Crystal record: Rb4HfSe4 (P-43m)

Rb4HfSe4 was built from Cs4TiSe4 (P-43m; itself a randomly generated crystal) by replacing Cs by Rb, then replacing Ti by Hf.

The geometry is from PBEsol (VASP, 450 eV cutoff) under symmetry constraints. Single-point runs followed with the hybrid HSE06 (VASP). Values from the machine-learned potential MACE-MPA-0 follow a separate relaxation.

Computing times, on virtual CPUs of a shared server
Method | k-points | One run
PBEsol (VASP) | 4×4×4 | 92 s on 1 CPU
r2SCAN (VASP) | 4×4×4 | 2.2 min on 2 CPUs
HSE06 (VASP) | 2×2×2 | 5 min on 1 CPU
MACE-MPA-0 | n/a | under 1 s on 1 CPU
One run is the wall time to compute the 9-atom cell from scratch, at fixed geometry with those k-points, plus any analysis of its bands, orbitals and charges, which differs between methods.

Property | PBEsol | HSE06 | MACE-MPA-0
Band gap (eV) | 2.51 | 3.56 | n/a
Formation energy (eV/atom) | −1.200 | n/a | −1.246
Volume per atom (Å³) | 36.68 | n/a | 37.52
Bulk modulus (GPa) | 16 | n/a | 15
Harmonic-mean electron mass (m_e) | 0.374 | n/a | n/a
Shear modulus (GPa) | 8 | n/a | 9

In PBEsol the gap is nearly direct; the valence edge is mainly Se p; the conduction edge is mainly Se s and Rb s.

At 0 K, PBEsol finds no imaginary vibration at the zone centre.

The crystal is cubic (P-43m). Its primitive cell in JSON:
{"lattice_angstrom": [[-6.911, 0.0, 0.0], [0.0, 0.0, 6.911], [0.0, 6.911, 0.0]], "species": ["Hf", "Se", "Se", "Se", "Se", "Rb", "Rb", "Rb", "Rb"], "fractional": [[0.5, 0.5, 0.5], [0.2908, 0.2908, 0.7092], [0.7092, 0.2908, 0.2908], [0.7092, 0.7092, 0.7092], [0.2908, 0.7092, 0.2908], [0.7891, 0.2109, 0.7891], [0.2109, 0.2109, 0.2109], [0.7891, 0.7891, 0.2109], [0.2109, 0.7891, 0.7891]]}